Relaxed structures from a DFT study of B on Ge's site at the perfect screw dislocation in Ge (Fd-3m)

They can include metastable forms and reference structures, such as a clean host or a free molecule. Learned potentials proposed many of the starting structures, and made any amorphous part.

The defect in the dipole's cell (BGe575, charge -1), relaxed in r2SCAN:
576
Lattice="21.2816 -19.7002 2.0054 20.7081 19.7002 -2.014 0 0 16.0607" pbc="T T T"
Ge 30.191 10.25 -1.003
Ge 27.85 9.482 -0.773
Ge 13.864 6.903 -0.658
Ge 13.861 9.363 -0.722
Ge 25.525 6.196 -0.561
Ge 16.181 10.207 -0.581
Ge 23.176 10.288 -0.565
Ge 25.488 13.593 -0.606
Ge 18.553 6.136 -0.487
Ge 20.868 6.983 -0.477
Ge 20.857 9.443 -0.521
Ge 16.184 12.669 -0.547
Ge 23.167 12.75 -0.513
Ge 18.5 13.511 -0.47
Ge 18.588 3.677 -0.342
Ge 18.476 15.971 -0.333
Ge 20.782 16.83 -0.311
Ge 20.717 19.287 -0.052
Ge 14.193 -0.482 0.049
Ge 16.455 0.363 -0.034
Ge 40.812 0.411 0.005
Ge 5.835 0.476 0.086
Ge 30.068 0.55 0.289
Ge 25.749 -3.666 0.411
Ge 14.124 -2.947 0.373
Ge 5.709 2.924 0.376
Ge 36.077 3.627 0.4
Ge 33.762 2.76 0.523
Ge 28.067 -2.818 0.557
Ge 8.043 3.673 0.63
Ge 11.837 -6.3 0.746
Ge 11.842 -3.88 0.667
Ge 8.039 6.152 0.734
Ge 30.456 -6.971 0.871
Ge 31.357 6.971 0.879
Ge 10.343 9.421 1.017
Ge 31.378 9.433 0.956
Ge 9.481 -6.988 1.083
Ge 10.355 6.952 1.092
Ge 32.772 -6.168 1.23
Ge 29.002 6.28 1.216
Ge 12.684 10.193 1.241
Ge 32.774 -3.688 1.334
Ge 28.989 3.859 1.295
Ge 26.682 10.29 1.286
Ge 26.677 12.76 1.347
Ge 7.065 -2.773 1.439
Ge 12.753 2.796 1.404
Ge 15.05 6.104 1.398
Ge 17.359 9.402 1.443
Ge 24.353 9.473 1.423
Ge 15.009 13.486 1.449
Ge 15.073 3.64 1.549
Ge 22.043 6.167 1.538
Ge 17.37 6.942 1.493
Ge 24.359 7.013 1.458
Ge 19.677 10.245 1.485
Ge 19.668 12.705 1.531
Ge 21.982 13.55 1.52
Ge 4.749 -3.637 1.563
Ge 35.107 -2.936 1.59
Ge 26.709 2.92 1.589
Ge 10.755 -0.569 1.673
Ge 19.761 2.853 1.702
Ge 22.067 3.706 1.678
Ge 21.949 16.008 1.665
Ge 34.987 -0.486 1.878
Ge 26.632 0.455 1.913
Ge 17.547 -0.471 2.04
Ge 24.375 -0.401 1.995
Ge 12.974 0.366 1.963
Ge 19.844 0.398 1.983
Ge 37.305 0.381 1.986
Ge 2.286 0.462 1.997
Ge 6.972 -0.338 2.116
Ge 20.039 -16.833 2.277
Ge 22.345 -15.974 2.298
Ge 22.236 -3.707 2.305
Ge 17.607 -2.933 2.288
Ge 24.54 -2.848 2.348
Ge 22.316 -13.518 2.439
Ge 19.957 -7.012 2.445
Ge 15.294 -3.764 2.385
Ge 37.261 2.83 2.357
Ge 4.539 3.748 2.39
Ge 17.665 -12.764 2.481
Ge 24.633 -12.683 2.511
Ge 17.66 -10.303 2.534
Ge 24.624 -10.223 2.548
Ge 19.979 -9.47 2.519
Ge 15.314 -6.221 2.527
Ge 22.27 -6.164 2.454
Ge 15.343 -13.604 2.57
Ge 26.948 -6.924 2.622
Ge 10.629 -2.896 2.613
Ge 13.011 -9.5 2.745
Ge 26.94 -9.383 2.687
Ge 12.999 -7.049 2.742
Ge 29.308 -3.655 2.695
Ge 32.551 3.642 2.662
Ge 29.287 -6.129 2.815
Ge 9.199 3.007 2.764
Ge 32.553 6.112 2.805
Ge 30.098 0.595 2.932
Ge 9.104 0.596 3.047
Ge 30.183 10.265 3.018
Ge 33.976 -7.052 3.238
Ge 8.304 -6.131 3.162
Ge 30.199 3.004 3.216
Ge 11.546 6.114 3.171
Ge 8.317 -3.656 3.282
Ge 11.552 3.642 3.314
Ge 27.847 7.019 3.288
Ge 13.859 9.398 3.3
Ge 27.85 9.48 3.273
Ge 31.619 -2.892 3.363
Ge 13.87 6.931 3.364
Ge 16.185 10.215 3.434
Ge 23.173 10.279 3.447
Ge 25.485 13.58 3.396
Ge 18.546 6.13 3.525
Ge 25.524 6.201 3.463
Ge 20.863 6.977 3.534
Ge 20.854 9.437 3.49
Ge 16.179 12.675 3.468
Ge 23.165 12.74 3.498
Ge 18.494 13.52 3.547
Ge 36.282 -3.754 3.594
Ge 3.544 -2.83 3.632
Ge 16.264 2.813 3.617
Ge 25.541 3.742 3.592
Ge 38.589 -2.905 3.697
Ge 23.236 2.89 3.709
Ge 18.576 3.669 3.669
Ge 18.47 15.981 3.686
Ge 20.775 16.833 3.709
Ge 38.538 -0.445 3.939
Ge 27.968 -0.345 3.865
Ge 3.377 -0.384 3.986
Ge 21.004 -0.429 4.022
Ge 16.312 0.365 3.987
Ge 23.286 0.435 3.991
Ge 33.968 0.375 4.014
Ge 40.838 0.416 3.993
Ge 20.694 19.288 3.989
Ge 13.992 -0.495 4.098
Ge 5.637 0.464 4.068
Ge 23.508 -16.778 4.294
Ge 18.865 -16.016 4.322
Ge 18.775 -3.767 4.318
Ge 21.071 -2.885 4.282
Ge 31.753 -0.567 4.305
Ge 25.738 -3.648 4.423
Ge 14.117 -2.944 4.388
Ge 5.708 2.927 4.393
Ge 36.072 3.652 4.43
Ge 18.841 -13.555 4.472
Ge 25.798 -13.498 4.526
Ge 21.16 -12.708 4.463
Ge 23.452 -9.43 4.545
Ge 16.489 -7.039 4.523
Ge 23.444 -6.966 4.493
Ge 18.815 -6.235 4.473
Ge 28.054 -2.782 4.541
Ge 14.175 -12.785 4.628
Ge 21.128 -10.252 4.575
Ge 16.531 -9.496 4.583
Ge 25.763 -6.116 4.583
Ge 11.783 -3.691 4.643
Ge 33.753 2.803 4.574
Ge 28.119 -12.686 4.697
Ge 14.201 -10.33 4.705
Ge 28.094 -10.229 4.727
Ge 11.788 -6.171 4.749
Ge 7.989 3.861 4.685
Ge 7.994 6.281 4.765
Ge 30.458 -6.987 4.895
Ge 31.36 6.95 4.883
Ge 30.433 -9.449 4.973
Ge 10.354 9.429 5.029
Ge 31.365 9.417 4.961
Ge 9.472 -6.969 5.11
Ge 10.35 6.967 5.1
Ge 32.815 -6.296 5.231
Ge 29.045 6.15 5.244
Ge 32.831 -3.874 5.309
Ge 29.044 3.67 5.349
Ge 12.685 10.211 5.284
Ge 26.662 10.316 5.3
Ge 7.075 -2.815 5.42
Ge 15.049 6.089 5.411
Ge 24.346 9.473 5.441
Ge 26.659 12.773 5.367
Ge 12.764 2.758 5.452
Ge 17.369 6.937 5.509
Ge 24.349 7.013 5.475
Ge 17.361 9.4 5.456
Ge 19.681 10.244 5.499
Ge 19.673 12.706 5.541
Ge 15.012 13.487 5.472
Ge 21.99 13.553 5.531
Ge 4.755 -3.658 5.563
Ge 35.112 -2.931 5.603
Ge 26.711 2.918 5.605
Ge 15.081 3.62 5.569
Ge 22.034 6.172 5.552
Ge 9.073 0.551 5.689
Ge 19.753 2.856 5.713
Ge 22.059 3.713 5.689
Ge 21.96 16.015 5.674
Ge 35.194 -0.463 5.927
Ge 26.83 0.468 5.894
Ge 17.537 -0.465 6
Ge 6.856 -0.386 5.98
Ge 24.511 -0.397 6.004
Ge 19.819 0.4 5.97
Ge 37.453 0.399 6.009
Ge 12.856 0.322 6.127
Ge 2.284 0.451 6.055
Ge 20.051 -16.828 6.29
Ge 22.339 -15.937 6.33
Ge 22.244 -3.702 6.324
Ge 17.592 -2.92 6.284
Ge 15.287 -3.768 6.402
Ge 24.553 -2.845 6.375
Ge 37.302 2.852 6.36
Ge 4.536 3.751 6.401
Ge 22.291 -13.464 6.505
Ge 17.667 -12.744 6.509
Ge 24.625 -12.68 6.523
Ge 19.983 -7.082 6.495
Ge 15.311 -6.226 6.533
Ge 22.267 -6.161 6.48
Ge 15.35 -13.589 6.598
Ge 17.735 -10.287 6.579
Ge 24.557 -10.225 6.61
Ge 26.936 -6.959 6.631
Ge 9.2 2.875 6.631
Ge 20.117 -9.557 6.75
Ge 12.991 -9.5 6.721
Ge 26.903 -9.423 6.713
Ge 12.987 -7.039 6.705
Ge 29.265 -3.667 6.678
Ge 32.507 3.637 6.71
Ge 29.261 -6.138 6.824
Ge 10.629 -3.023 6.777
Ge 32.528 6.113 6.83
Ge 31.72 -0.616 6.946
Ge 30.179 10.251 7.027
Ge 10.726 -0.613 7.062
Ge 8.281 -6.127 7.189
Ge 31.617 -3.026 7.231
Ge 11.526 6.109 7.178
Ge 33.972 -7.031 7.304
Ge 8.277 -3.657 7.331
Ge 11.512 3.635 7.298
Ge 27.837 7.03 7.252
Ge 13.867 9.362 7.308
Ge 27.842 9.481 7.258
Ge 30.197 2.87 7.379
Ge 13.865 6.903 7.372
Ge 16.186 10.208 7.448
Ge 25.488 13.594 7.424
Ge 18.554 6.138 7.543
Ge 25.524 6.195 7.47
Ge 20.858 9.444 7.509
Ge 23.176 10.288 7.465
Ge 16.185 12.669 7.482
Ge 23.167 12.751 7.517
Ge 36.278 -3.754 7.606
Ge 3.565 -2.833 7.637
Ge 16.283 2.822 7.644
Ge 25.536 3.737 7.609
Ge 20.868 6.984 7.553
Ge 18.501 13.512 7.559
Ge 38.582 -2.903 7.722
Ge 23.228 2.891 7.714
Ge 18.587 3.68 7.689
Ge 18.477 15.971 7.695
Ge 20.782 16.831 7.718
Ge 33.85 0.326 7.877
Ge 3.516 -0.382 8.005
Ge 20.98 -0.426 8.009
Ge 27.843 -0.402 8.03
Ge 38.533 -0.448 8.004
Ge 16.45 0.374 7.997
Ge 23.28 0.433 7.955
Ge 40.813 0.418 8.033
Ge 20.717 19.288 7.973
Ge 14.192 -0.478 8.08
Ge 5.836 0.477 8.114
Ge 23.508 -16.79 8.302
Ge 18.9 -15.966 8.329
Ge 18.758 -3.739 8.312
Ge 21.062 -2.88 8.289
Ge 30.062 0.541 8.319
Ge 25.729 -3.698 8.441
Ge 14.119 -2.943 8.403
Ge 5.711 2.927 8.402
Ge 36.08 3.633 8.427
Ge 18.906 -13.495 8.474
Ge 25.793 -13.49 8.545
Ge 21.152 -12.411 8.473
B 21.141 -10.263 8.506
Ge 23.166 -9.526 8.537
Ge 16.481 -7.042 8.534
Ge 23.406 -7.047 8.497
Ge 18.799 -6.198 8.453
Ge 14.153 -12.775 8.645
Ge 16.492 -9.504 8.569
Ge 25.727 -6.171 8.591
Ge 28.05 -2.837 8.586
Ge 33.765 2.761 8.552
Ge 14.16 -10.306 8.707
Ge 11.839 -3.878 8.698
Ge 8.045 3.673 8.659
Ge 28.11 -12.664 8.761
Ge 28.107 -10.211 8.756
Ge 11.832 -6.298 8.777
Ge 8.039 6.153 8.76
Ge 30.455 -6.973 8.901
Ge 31.354 6.97 8.909
Ge 30.447 -9.441 8.983
Ge 10.35 9.42 9.04
Ge 31.367 9.432 8.983
Ge 9.477 -6.988 9.114
Ge 10.355 6.952 9.121
Ge 29 6.277 9.246
Ge 32.77 -6.17 9.261
Ge 28.987 3.856 9.325
Ge 12.689 10.192 9.268
Ge 26.68 10.292 9.318
Ge 32.772 -3.69 9.364
Ge 12.753 2.797 9.436
Ge 15.05 6.106 9.429
Ge 26.676 12.761 9.379
Ge 7.065 -2.772 9.469
Ge 17.371 6.943 9.524
Ge 24.358 7.013 9.488
Ge 17.361 9.403 9.474
Ge 24.352 9.474 9.455
Ge 19.679 10.246 9.516
Ge 15.009 13.484 9.478
Ge 21.982 13.551 9.55
Ge 4.748 -3.636 9.592
Ge 35.105 -2.937 9.62
Ge 26.708 2.917 9.619
Ge 15.072 3.643 9.581
Ge 22.043 6.169 9.569
Ge 19.668 12.705 9.561
Ge 10.755 -0.568 9.704
Ge 19.761 2.855 9.733
Ge 22.067 3.708 9.708
Ge 21.949 16.01 9.694
Ge 34.986 -0.487 9.908
Ge 26.63 0.452 9.943
Ge 24.373 -0.404 10.023
Ge 12.973 0.368 9.994
Ge 19.843 0.4 10.012
Ge 37.303 0.38 10.016
Ge 2.286 0.464 10.011
Ge 17.544 -0.462 10.066
Ge 6.972 -0.337 10.145
Ge 20.043 -16.825 10.3
Ge 22.332 -15.931 10.306
Ge 20.116 -9.56 10.265
Ge 22.234 -3.71 10.331
Ge 17.601 -2.921 10.306
Ge 22.288 -13.46 10.412
Ge 19.976 -7.081 10.435
Ge 15.292 -3.763 10.412
Ge 24.536 -2.851 10.376
Ge 37.261 2.829 10.384
Ge 4.539 3.751 10.415
Ge 17.667 -12.753 10.492
Ge 24.617 -12.672 10.541
Ge 17.739 -10.295 10.521
Ge 24.553 -10.215 10.514
Ge 15.311 -6.22 10.549
Ge 22.261 -6.167 10.466
Ge 15.349 -13.601 10.596
Ge 26.939 -6.932 10.644
Ge 10.628 -2.894 10.644
Ge 26.891 -9.389 10.693
Ge 29.302 -3.661 10.722
Ge 32.551 3.641 10.69
Ge 12.996 -9.5 10.764
Ge 12.997 -7.049 10.77
Ge 29.278 -6.134 10.842
Ge 9.199 3.008 10.793
Ge 32.553 6.111 10.833
Ge 30.096 0.593 10.96
Ge 30.182 10.265 11.048
Ge 9.103 0.598 11.077
Ge 8.302 -6.13 11.194
Ge 30.199 3.003 11.244
Ge 11.546 6.115 11.2
Ge 33.977 -7.054 11.266
Ge 8.316 -3.654 11.313
Ge 11.552 3.643 11.345
Ge 27.847 7.019 11.318
Ge 13.86 9.398 11.33
Ge 27.85 9.481 11.304
Ge 31.614 -2.895 11.392
Ge 13.871 6.931 11.395
Ge 25.484 13.584 11.427
Ge 25.525 6.2 11.493
Ge 20.854 9.437 11.522
Ge 16.186 10.215 11.465
Ge 23.174 10.28 11.479
Ge 16.179 12.674 11.498
Ge 23.165 12.741 11.528
Ge 36.28 -3.757 11.623
Ge 16.265 2.814 11.649
Ge 25.541 3.742 11.621
Ge 18.546 6.13 11.556
Ge 20.863 6.977 11.565
Ge 18.494 13.518 11.577
Ge 38.588 -2.909 11.726
Ge 3.542 -2.825 11.66
Ge 23.237 2.89 11.738
Ge 18.576 3.669 11.7
Ge 18.469 15.979 11.716
Ge 20.775 16.832 11.739
Ge 27.967 -0.347 11.895
Ge 38.535 -0.451 11.966
Ge 3.374 -0.376 12.009
Ge 16.313 0.365 12.018
Ge 23.286 0.434 12.02
Ge 33.965 0.371 12.044
Ge 40.836 0.409 12.02
Ge 20.693 19.286 12.019
Ge 13.992 -0.494 12.129
Ge 21.004 -0.429 12.051
Ge 5.636 0.465 12.096
Ge 23.509 -16.774 12.289
Ge 18.865 -16.016 12.346
Ge 18.775 -3.768 12.319
Ge 21.07 -2.886 12.305
Ge 31.75 -0.57 12.333
Ge 21.128 -10.25 12.443
Ge 18.813 -6.237 12.44
Ge 14.118 -2.944 12.417
Ge 5.708 2.928 12.418
Ge 18.841 -13.556 12.482
Ge 25.799 -13.494 12.544
Ge 21.159 -12.708 12.471
Ge 16.531 -9.498 12.548
Ge 16.489 -7.041 12.542
Ge 23.444 -6.967 12.503
Ge 25.738 -3.648 12.451
Ge 36.07 3.647 12.458
Ge 23.45 -9.432 12.553
Ge 25.762 -6.116 12.607
Ge 28.053 -2.782 12.57
Ge 33.751 2.8 12.602
Ge 14.175 -12.787 12.651
Ge 28.12 -12.684 12.723
Ge 14.201 -10.332 12.707
Ge 28.097 -10.227 12.721
Ge 11.783 -3.691 12.674
Ge 7.988 3.862 12.714
Ge 11.788 -6.171 12.777
Ge 7.996 6.283 12.791
Ge 30.457 -6.988 12.92
Ge 31.363 6.95 12.911
Ge 30.434 -9.449 12.987
Ge 31.374 9.417 12.986
Ge 9.472 -6.968 13.14
Ge 10.351 6.969 13.129
Ge 10.35 9.43 13.052
Ge 32.814 -6.299 13.259
Ge 32.827 -3.879 13.337
Ge 29.047 6.151 13.274
Ge 12.683 10.211 13.312
Ge 26.665 10.317 13.332
Ge 29.046 3.671 13.378
Ge 15.049 6.089 13.443
Ge 26.66 12.774 13.397
Ge 7.075 -2.814 13.451
Ge 12.764 2.758 13.483
Ge 17.369 6.936 13.54
Ge 24.349 7.013 13.505
Ge 17.359 9.4 13.489
Ge 24.348 9.473 13.472
Ge 19.68 10.243 13.53
Ge 15.011 13.485 13.503
Ge 4.752 -3.652 13.594
Ge 35.107 -2.94 13.632
Ge 26.712 2.92 13.635
Ge 15.081 3.619 13.601
Ge 22.034 6.171 13.583
Ge 19.672 12.705 13.572
Ge 21.989 13.553 13.562
Ge 9.071 0.551 13.72
Ge 19.754 2.854 13.743
Ge 22.059 3.712 13.719
Ge 21.959 16.015 13.706
Ge 26.832 0.471 13.923
Ge 17.541 -0.475 14.027
Ge 35.185 -0.476 13.957
Ge 6.854 -0.385 14.01
Ge 24.513 -0.393 14.033
Ge 19.82 0.397 14
Ge 37.443 0.378 14.038
Ge 2.285 0.445 14.086
Ge 12.856 0.322 14.158
Ge 20.046 -16.837 14.312
Ge 22.351 -15.983 14.335
Ge 17.599 -2.935 14.304
Ge 15.289 -3.771 14.429
Ge 22.246 -3.697 14.351
Ge 24.557 -2.84 14.403
Ge 37.28 2.822 14.391
Ge 4.539 3.744 14.43
Ge 22.322 -13.525 14.472
Ge 17.666 -12.755 14.52
Ge 19.982 -9.463 14.497
Ge 19.963 -7.006 14.483
Ge 22.278 -6.157 14.491
Ge 15.347 -13.593 14.625
Ge 24.639 -12.689 14.554
Ge 17.662 -10.294 14.569
Ge 24.623 -10.231 14.582
Ge 15.313 -6.229 14.555
Ge 13.004 -9.501 14.739
Ge 26.948 -9.42 14.721
Ge 12.989 -7.041 14.732
Ge 26.942 -6.953 14.655
Ge 29.267 -3.663 14.707
Ge 9.198 2.876 14.661
Ge 32.511 3.639 14.74
Ge 10.631 -3.023 14.807
Ge 29.266 -6.135 14.851
Ge 32.531 6.115 14.86
Ge 31.719 -0.615 14.975
Ge 10.726 -0.613 15.092
Ge 8.283 -6.127 15.219
Ge 11.524 6.11 15.208
Ge 33.97 -7.031 15.333
Ge 31.619 -3.025 15.26
Ge 11.51 3.635 15.328
Ge 27.839 7.03 15.282
Ge 8.278 -3.657 15.361
Ge 30.2 2.876 15.409
Ge 36.277 -3.757 15.636
Ge 25.537 3.738 15.639
Ge 3.564 -2.831 15.671
Ge 16.285 2.814 15.675
Ge 23.229 2.891 15.744
Ge 38.581 -2.907 15.753
Ge 33.849 0.324 15.908
Ge 38.531 -0.453 16.036
Ge 3.514 -0.38 16.043
Ge 20.982 -0.428 16.04
Ge 23.282 0.433 15.986
Ge 27.851 -0.389 16.059
Ge 23.511 -16.798 16.332
Ge 18.761 -3.739 16.344
Ge 21.065 -2.883 16.32
Ge 18.875 -16.017 16.359
Ge 18.842 -13.56 16.504
Ge 21.157 -12.717 16.493
Ge 21.14 -10.26 16.537
Ge 23.448 -6.964 16.529
Ge 18.79 -6.199 16.484
Ge 25.805 -13.498 16.575
Ge 16.489 -9.494 16.599
Ge 23.458 -9.424 16.579
Ge 16.473 -7.035 16.565
Ge 25.768 -6.128 16.623
Ge 14.157 -12.775 16.675
Ge 14.16 -10.307 16.736
Ge 28.119 -12.664 16.792
Ge 28.117 -10.21 16.786
Ge 30.454 -9.439 17.012
